Relaxed point defects in Sb2O5 (C2/c)

Each is one defect in a periodic cell, named by the atoms that it adds and removes. Nearby atoms may have rearranged, and its site needn't be the most stable one. Unless it was free, the lattice is the bulk crystal's, which may come from another functional.

O in place of one Sb atom (O51Sb19, charge -3), loosely relaxed in r2SCAN:
70
Lattice="7.649 2.4033 -5.2794 -6.3487 7.21 -0.0094 5.0484 7.21 5.2981" pbc="T T T"
O 1.185 10.144 -4.248
Sb 5.647 3.69 -4.14
Sb 2.709 6.041 -3.772
O 4.596 2.032 -3.296
O 4.584 6.777 -3.262
O 1.993 7.578 -2.885
O 8.446 5.445 -2.842
O 5.654 4.393 -2.368
O -0.728 6.794 -2.415
O 5.624 9.188 -2.39
O 3.059 5.134 -1.963
O 9.445 7.743 -1.949
O 3.021 9.991 -1.852
Sb 4.814 10.757 -1.581
Sb -1.392 8.363 -1.496
Sb 4.936 5.933 -1.43
O 0.319 9.234 -1.419
O 0.34 4.418 -1.305
O 6.609 11.577 -1.288
O 6.582 6.853 -1.161
Sb 2.079 8.452 -1.186
Sb 2.013 3.498 -1.095
Sb 8.34 5.985 -1.132
Sb 8.336 10.783 -1.146
O -2.355 5.144 -0.715
O 10.275 10.042 -0.662
O 3.899 2.748 -0.637
O 3.933 7.553 -0.631
O 3.944 12.424 -0.613
O 1.272 1.741 -0.482
O 1.397 6.862 -0.253
O 7.724 13.931 -0.253
O 7.737 9.199 -0.225
O 1.339 11.631 -0.203
O -1.392 2.865 0.247
O -1.289 7.593 0.223
O 4.999 10.011 0.219
O 4.935 5.13 0.298
O 4.981 14.888 0.283
O -3.847 6.679 0.6
O 2.386 4.416 0.66
O 2.397 9.221 0.721
O 8.765 11.618 0.688
O 2.417 14.055 0.664
O 0.853 1.538 0.924
Sb -2.076 6.07 1.135
Sb 4.313 8.48 1.14
Sb 4.338 13.269 1.134
Sb -2.066 10.775 1.236
O -0.347 5.227 1.324
O -0.299 9.995 1.328
O 6.017 7.612 1.378
O 6.038 12.398 1.358
Sb 1.381 6.062 1.485
Sb 7.743 8.441 1.512
Sb 1.4 10.852 1.506
O 3.306 6.869 1.965
O -2.958 9.242 1.966
O 3.307 11.628 1.975
O 0.708 7.639 2.384
O 7.075 10.001 2.43
O 0.751 12.423 2.421
O 4.32 9.221 2.899
O -2.013 11.645 2.927
O 1.757 9.994 3.318
O 1.79 14.782 3.283
Sb 3.647 6.005 3.794
Sb 3.665 10.791 3.793
O 5.387 6.776 3.922
Sb 0.747 13.144 4.184

O in place of one Sb atom (O51Sb19, charge +2, atomic moments summing to 2.6 μB), loosely relaxed in r2SCAN:
70
Lattice="7.649 2.4033 -5.2794 -6.3487 7.21 -0.0094 5.0484 7.21 5.2981" pbc="T T T"
O 2.149 10.863 -4.306
Sb 5.474 3.705 -4.147
O 1.084 10.087 -4.047
Sb 2.698 6.103 -3.82
O 4.567 2.066 -3.304
O 4.623 6.751 -3.296
O 8.63 5.365 -2.958
O 2.117 7.713 -2.928
O 5.707 4.377 -2.385
O 5.409 9.176 -2.398
O -0.709 6.811 -2.348
O 3.108 5.205 -2.013
O 9.463 7.634 -1.945
O 2.971 10.026 -1.818
Sb -1.431 8.389 -1.513
Sb 4.905 10.831 -1.523
Sb 4.996 5.945 -1.443
O 6.716 6.796 -1.349
O 0.29 9.211 -1.327
O 6.65 11.646 -1.32
Sb 2.128 3.681 -1.189
O 0.352 4.343 -1.23
Sb 8.351 10.79 -1.197
Sb 8.46 6.009 -1.109
Sb 2.011 8.338 -1.128
O -2.32 5.114 -0.709
O 3.824 2.725 -0.608
O 3.912 7.52 -0.628
O 10.279 10.032 -0.641
O 3.976 12.477 -0.616
O 1.497 11.535 -0.352
O 1.283 6.781 -0.259
O 7.715 9.219 -0.27
O 7.756 14.042 -0.264
O 0.821 1.796 -0.176
O 4.979 10.044 0.232
O -1.385 2.823 0.271
O 5.019 5.122 0.261
O -1.572 7.636 0.282
O 5.002 14.903 0.328
O -3.716 6.793 0.503
O 2.433 4.444 0.64
O 2.385 9.17 0.698
O 8.703 11.651 0.657
O 2.42 14.061 0.678
Sb 4.315 8.475 1.128
Sb -2.024 5.925 1.178
Sb 4.335 13.29 1.192
O 6.016 7.581 1.295
O -0.311 9.974 1.289
Sb -2.046 10.826 1.253
O -0.284 5.165 1.359
Sb 1.41 10.825 1.442
O 6.048 12.432 1.399
Sb 1.432 6.055 1.51
Sb 7.71 8.462 1.464
O 3.293 6.848 2.007
O 3.318 11.625 1.971
O -3.127 9.401 2.082
O 0.757 12.43 2.296
O 0.643 7.592 2.359
O 7.008 9.969 2.466
O 4.337 9.173 2.903
O -1.912 11.7 2.941
O 1.754 9.988 3.284
O 1.762 14.821 3.262
Sb 3.708 6.012 3.84
Sb 3.663 10.742 3.769
O 5.456 6.844 4.01
Sb 0.826 13.142 4.053

O in place of one Sb atom (O51Sb19, charge -2, atomic moments summing to 0.9 μB), loosely relaxed in r2SCAN:
70
Lattice="7.649 2.4033 -5.2794 -6.3487 7.21 -0.0094 5.0484 7.21 5.2981" pbc="T T T"
O 8.589 3.821 -4.239
O 1.16 10.149 -4.168
Sb 5.604 3.698 -4.129
Sb 2.697 6.054 -3.775
O 4.604 2.041 -3.296
O 4.592 6.771 -3.27
O 8.222 5.464 -2.971
O 2.001 7.601 -2.896
O 5.63 4.366 -2.353
O -0.733 6.792 -2.418
O 5.63 9.178 -2.406
O 3.062 5.145 -1.966
O 9.442 7.663 -1.977
O 3.026 10.012 -1.854
Sb 4.839 10.739 -1.589
Sb -1.386 8.358 -1.492
Sb 4.955 5.945 -1.44
O 0.32 9.238 -1.414
O 0.35 4.409 -1.308
O 6.608 11.585 -1.309
Sb 8.382 5.954 -1.17
O 6.64 6.832 -1.212
Sb 2.084 8.461 -1.192
Sb 2.043 3.538 -1.085
Sb 8.334 10.795 -1.142
O -2.34 5.135 -0.726
O 3.931 12.432 -0.654
O 3.875 2.732 -0.611
O 3.95 7.559 -0.635
O 10.285 10.028 -0.637
O 1.095 1.865 -0.323
O 1.407 6.867 -0.269
O 7.735 13.919 -0.264
O 7.736 9.209 -0.219
O 1.354 11.624 -0.236
O -1.288 7.604 0.234
O 5.003 10.021 0.218
O -1.406 2.853 0.257
O 4.954 5.133 0.282
O 4.988 14.88 0.281
O -3.834 6.675 0.583
O 2.42 14.049 0.644
O 2.401 4.433 0.674
O 2.404 9.217 0.715
O 8.746 11.614 0.696
Sb -2.064 6.058 1.117
Sb 4.321 8.485 1.138
Sb 4.324 13.268 1.13
Sb -2.046 10.789 1.242
O -0.325 5.233 1.303
O -0.288 9.994 1.321
O 6.029 12.402 1.345
O 6.02 7.6 1.354
Sb 1.393 6.084 1.472
Sb 7.744 8.432 1.51
Sb 1.412 10.854 1.491
O 3.301 6.864 1.981
O -3.016 9.305 2.002
O 3.317 11.616 1.962
O 0.717 7.631 2.4
O 0.769 12.432 2.399
O 7.046 9.961 2.479
O 4.325 9.201 2.906
O -1.965 11.67 2.926
O 1.763 9.992 3.313
O 1.782 14.798 3.295
Sb 3.662 6.004 3.801
Sb 3.675 10.776 3.793
O 5.401 6.797 3.957
Sb 0.755 13.129 4.172

Sb in place of one O atom (O49Sb21, charge +3), loosely relaxed in r2SCAN:
70
Lattice="7.649 2.4033 -5.2794 -6.3487 7.21 -0.0094 5.0484 7.21 5.2981" pbc="T T T"
Sb 5.417 3.716 -4.108
Sb 1.021 9.062 -4.032
Sb 2.72 5.982 -3.823
Sb 2.903 10.998 -3.792
O 4.455 1.99 -3.267
O 4.565 6.839 -3.29
O 2.033 7.701 -2.955
O 8.323 5.203 -2.878
O -0.685 6.885 -2.439
O 5.67 9.228 -2.377
O 5.566 4.402 -2.335
O 3.029 5.246 -1.992
O 9.406 7.582 -2.023
O 3.152 10.026 -1.883
O 0.402 9.204 -1.733
Sb 4.972 6.021 -1.471
Sb -1.457 8.387 -1.479
Sb 5.014 10.762 -1.404
O 0.302 4.444 -1.344
O 6.681 6.868 -1.293
Sb 8.357 10.707 -1.255
O 6.699 11.671 -1.321
Sb 2.021 3.595 -1.2
Sb 8.37 5.967 -1.132
Sb 2.118 8.454 -1.061
O -2.385 5.145 -0.658
O 10.196 9.971 -0.744
O 3.934 2.804 -0.64
O 3.954 7.65 -0.645
O 3.968 12.445 -0.639
O 1.386 2.018 -0.289
O 1.37 6.848 -0.347
O 7.671 9.192 -0.273
O 1.389 11.595 -0.239
O 7.64 14.128 -0.165
O -1.263 7.638 0.238
O -1.345 2.776 0.301
O 4.977 5.287 0.279
O 4.958 14.882 0.314
O 5.016 10.064 0.363
O 2.414 4.436 0.634
O -3.776 6.823 0.623
O 8.701 11.626 0.612
O 2.41 9.259 0.723
O 2.424 14.045 0.657
Sb -2.007 10.922 1.143
Sb -1.978 6.064 1.156
Sb 4.324 8.484 1.203
O -0.32 10.005 1.235
Sb 4.236 13.168 1.215
O -0.308 5.141 1.282
O 6.011 12.453 1.327
Sb 1.378 6.043 1.396
O 5.99 7.554 1.444
Sb 7.685 8.457 1.486
Sb 1.365 10.882 1.526
O 3.28 6.842 1.929
O -2.981 9.299 2.035
O 3.253 11.614 2.037
O 0.682 7.606 2.267
O 7.038 10.06 2.356
O 0.653 12.456 2.405
O -1.963 11.677 2.914
O 4.312 9.148 2.981
O 1.727 9.999 3.322
O 1.727 14.785 3.315
Sb 3.555 5.995 3.705
Sb 3.663 10.736 3.849
Sb 0.833 13.171 4.142
O -1.061 13.982 4.389

Sb in place of one O atom (O49Sb21, charge +5), loosely relaxed in r2SCAN:
70
Lattice="7.649 2.4033 -5.2794 -6.3487 7.21 -0.0094 5.0484 7.21 5.2981" pbc="T T T"
Sb 5.593 3.586 -4.188
Sb 2.657 6.029 -3.87
O 0.964 9.991 -3.888
Sb 2.702 10.821 -3.836
O 4.605 6.855 -3.354
O 4.57 2.013 -3.278
O 2.045 7.643 -2.985
O 8.211 5 -2.608
O -0.66 6.809 -2.383
O 5.563 4.398 -2.348
O 5.602 9.177 -2.334
O 9.533 7.726 -2.093
O 3.07 5.247 -2.013
O 3.034 9.993 -1.958
Sb 4.835 6.165 -1.548
Sb -1.477 8.287 -1.5
O 0.318 9.266 -1.387
Sb 4.96 10.767 -1.444
O 6.683 11.633 -1.391
O 0.392 4.507 -1.268
Sb 8.579 6.314 -1.252
Sb 2.076 3.59 -1.176
O 6.687 6.617 -1.192
Sb 2.126 8.345 -1.237
Sb 8.357 10.707 -1.109
Sb 0.417 11.193 -0.836
O 10.301 9.977 -0.669
O 3.949 2.763 -0.627
O -2.35 5.219 -0.628
O 3.935 7.633 -0.603
O 3.808 12.35 -0.604
O 1.32 6.87 -0.359
O 7.76 9.059 -0.317
O 7.715 13.99 -0.307
O 1.325 2.103 -0.201
O 5.144 5.015 0.039
O 4.897 14.814 0.21
O -1.298 7.682 0.29
O 5.037 10.055 0.312
O -1.35 2.831 0.404
O 2.489 4.527 0.624
O -3.88 6.861 0.636
O 2.43 9.3 0.65
O 8.743 11.557 0.708
O 2.363 13.971 0.668
O -0.257 10.143 1.055
Sb -1.978 6.098 1.168
Sb -2.135 10.842 1.216
Sb 4.313 13.248 1.177
O 6.006 7.571 1.33
Sb 4.35 8.531 1.253
O 6.009 12.363 1.289
O -0.244 5.251 1.435
Sb 1.435 6.206 1.406
Sb 7.702 8.453 1.499
Sb 1.502 10.708 1.799
O 3.367 6.863 1.943
O -3.131 9.273 2.043
O 3.311 11.595 2.087
O 0.798 7.767 2.339
O 7.039 10.023 2.39
O 0.729 12.367 2.363
O -1.943 11.634 2.908
O 4.322 9.207 3.023
O 1.751 14.769 3.285
O 1.796 9.959 3.529
Sb 3.777 6.04 3.802
O 5.467 6.887 4.013
Sb 3.772 10.797 3.959
Sb 0.79 13.153 4.138

Sb in place of one O atom (O49Sb21, charge +7), loosely relaxed in r2SCAN:
70
Lattice="7.649 2.4033 -5.2794 -6.3487 7.21 -0.0094 5.0484 7.21 5.2981" pbc="T T T"
Sb 5.567 3.716 -4.054
O 0.832 9.906 -3.869
Sb 2.518 6.082 -3.776
Sb 2.501 10.738 -3.849
O 4.501 2.074 -3.364
O 4.439 6.88 -3.251
O 8.759 5.234 -2.928
O 1.872 7.636 -2.843
O 5.419 9.77 -2.841
O 5.645 4.421 -2.299
O -0.717 6.795 -2.328
O 3 5.231 -1.962
O 3.091 9.991 -1.996
O 9.342 7.587 -1.932
Sb -1.455 8.425 -1.671
O 6.698 11.428 -1.681
Sb 4.907 6.012 -1.514
O 6.651 6.863 -1.499
Sb 2.019 3.518 -1.215
O 0.327 4.445 -1.156
Sb 8.3 5.926 -1.159
O 0.231 9.232 -1.193
Sb 4.854 10.773 -1.192
Sb 1.989 8.419 -1.126
Sb 8.484 10.878 -0.923
O -2.466 5.18 -0.764
O 3.942 2.857 -0.602
O 3.812 7.568 -0.603
O 10.288 10.048 -0.563
O 3.912 12.387 -0.617
O 7.654 9.267 -0.3
O 1.358 11.524 -0.3
O 7.691 13.969 -0.267
O 1.443 1.928 -0.25
O 1.016 7.161 0.132
O -1.704 7.656 0.129
O 5.183 5.417 0.272
O 4.989 14.81 0.323
O -1.375 2.915 0.384
O 5.095 9.896 0.401
O 2.459 4.479 0.56
O -4.123 6.74 0.595
O 2.367 14.009 0.623
O 2.452 9.278 0.685
O 8.728 11.722 0.804
Sb -2.381 5.879 1.029
Sb -1.954 11.151 1.028
O 5.935 12.336 1.238
Sb 4.245 13.284 1.218
O 5.997 7.514 1.311
Sb 4.282 8.354 1.262
O -0.319 9.962 1.262
Sb 7.657 8.446 1.43
Sb 1.51 5.869 1.513
Sb 1.549 10.906 1.495
O -0.493 5.862 1.565
Sb -0.525 8.054 1.591
O 3.31 6.679 2.001
O 3.323 11.639 2.042
O 7.007 10.022 2.346
O 0.539 12.318 2.289
O 1.043 7.656 2.567
O -2.202 11.392 2.88
O 4.321 9.139 2.992
O 1.719 14.774 3.227
O 1.764 10.031 3.348
Sb 3.603 5.903 3.88
O 5.281 6.806 3.917
Sb 3.698 10.728 3.861
Sb 0.624 13.136 4.008

Sb in place of one O atom (O49Sb21, charge +4, atomic moments summing to 0.9 μB), loosely relaxed in r2SCAN:
70
Lattice="7.649 2.4033 -5.2794 -6.3487 7.21 -0.0094 5.0484 7.21 5.2981" pbc="T T T"
Sb 5.593 3.583 -4.185
Sb 2.658 6.031 -3.871
O 0.962 9.987 -3.89
Sb 2.698 10.826 -3.836
O 4.601 6.851 -3.365
O 4.57 2.011 -3.284
O 2.046 7.64 -2.979
O 8.227 5.031 -2.659
O -0.655 6.821 -2.374
O 5.562 4.395 -2.349
O 5.6 9.176 -2.331
O 9.533 7.729 -2.088
O 3.069 5.243 -2.015
O 3.033 9.994 -1.96
Sb 4.834 6.162 -1.553
Sb -1.479 8.297 -1.496
O 0.315 9.266 -1.38
Sb 4.957 10.767 -1.442
O 6.684 11.631 -1.391
O 0.395 4.503 -1.265
Sb 8.577 6.304 -1.258
Sb 2.076 3.585 -1.184
O 6.683 6.622 -1.206
Sb 2.126 8.343 -1.231
Sb 8.36 10.71 -1.113
Sb 0.414 11.195 -0.825
O 10.299 9.977 -0.668
O 3.942 2.761 -0.639
O -2.352 5.219 -0.624
O 3.937 7.624 -0.608
O 3.813 12.347 -0.6
O 1.314 6.863 -0.36
O 7.759 9.063 -0.321
O 7.713 13.995 -0.305
O 1.329 2.097 -0.21
O 5.135 5.016 0.043
O 4.9 14.81 0.214
O -1.302 7.682 0.293
O 5.051 10.05 0.311
O -1.347 2.826 0.405
O 2.486 4.521 0.623
O -3.882 6.863 0.641
O 2.448 9.278 0.641
O 8.746 11.56 0.707
O 2.365 13.977 0.675
O -0.275 10.138 1.063
Sb -1.98 6.097 1.17
Sb 4.348 8.53 1.248
Sb -2.136 10.839 1.219
Sb 4.311 13.25 1.188
O 6.006 7.569 1.328
O 6.01 12.367 1.292
O -0.246 5.252 1.435
Sb 1.438 6.201 1.405
Sb 7.704 8.447 1.494
Sb 1.505 10.72 1.798
O 3.365 6.864 1.948
O -3.128 9.264 2.039
O 3.325 11.611 2.101
O 0.794 7.761 2.337
O 7.041 10.019 2.381
O 0.725 12.375 2.383
O -1.951 11.636 2.911
O 4.328 9.213 3.017
O 1.753 14.775 3.289
O 1.801 9.96 3.531
Sb 3.775 6.039 3.805
O 5.461 6.891 4.023
Sb 3.772 10.796 3.961
Sb 0.788 13.162 4.146

Sb in place of one O atom (O49Sb21, charge +6, atomic moments summing to 0.8 μB), loosely relaxed in r2SCAN:
70
Lattice="7.649 2.4033 -5.2794 -6.3487 7.21 -0.0094 5.0484 7.21 5.2981" pbc="T T T"
Sb 5.571 3.718 -4.05
O 0.838 9.917 -3.876
Sb 2.519 6.072 -3.777
Sb 2.512 10.742 -3.839
O 4.501 2.078 -3.366
O 4.432 6.855 -3.248
O 8.736 5.24 -2.915
O 1.867 7.62 -2.849
O 5.427 9.731 -2.839
O 5.64 4.423 -2.296
O -0.726 6.8 -2.323
O 2.992 5.219 -1.957
O 3.064 9.976 -1.998
O 9.355 7.591 -1.923
Sb -1.463 8.432 -1.667
O 6.734 11.417 -1.701
Sb 4.897 6.003 -1.497
O 6.635 6.866 -1.486
Sb 2.02 3.512 -1.214
O 0.329 4.444 -1.161
O 0.226 9.236 -1.212
Sb 4.842 10.815 -1.219
Sb 8.295 5.946 -1.149
Sb 1.979 8.42 -1.137
Sb 8.496 10.876 -0.93
O -2.466 5.17 -0.764
O 3.937 2.843 -0.619
O 3.806 7.559 -0.608
O 10.299 10.055 -0.565
O 3.873 12.419 -0.587
O 7.666 9.269 -0.298
O 1.344 11.543 -0.295
O 7.693 13.965 -0.266
O 1.43 1.932 -0.246
O 1.026 7.166 0.125
O -1.689 7.643 0.126
O 5.156 5.39 0.284
O 4.99 14.827 0.336
O -1.374 2.915 0.38
O 5.086 9.903 0.364
O 2.46 4.459 0.568
O -4.112 6.739 0.593
O 2.354 14.029 0.639
O 2.454 9.284 0.678
O 8.733 11.718 0.802
Sb -2.373 5.859 1.036
Sb -1.962 11.114 1.051
Sb 4.283 8.37 1.244
O 5.929 12.34 1.226
Sb 4.242 13.299 1.223
O 5.992 7.519 1.303
O -0.3 9.953 1.251
Sb 7.652 8.451 1.43
Sb 1.525 5.87 1.51
Sb 1.551 10.908 1.491
O -0.472 5.843 1.554
Sb -0.526 8.043 1.601
O 3.32 6.691 2
O 3.323 11.648 2.041
O 7 10.026 2.341
O 0.543 12.314 2.299
O 1.051 7.643 2.563
O -2.185 11.415 2.905
O 4.331 9.149 2.979
O 1.713 14.779 3.229
O 1.781 10.029 3.342
Sb 3.61 5.913 3.885
O 5.29 6.813 3.925
Sb 3.7 10.73 3.856
Sb 0.626 13.136 4.015
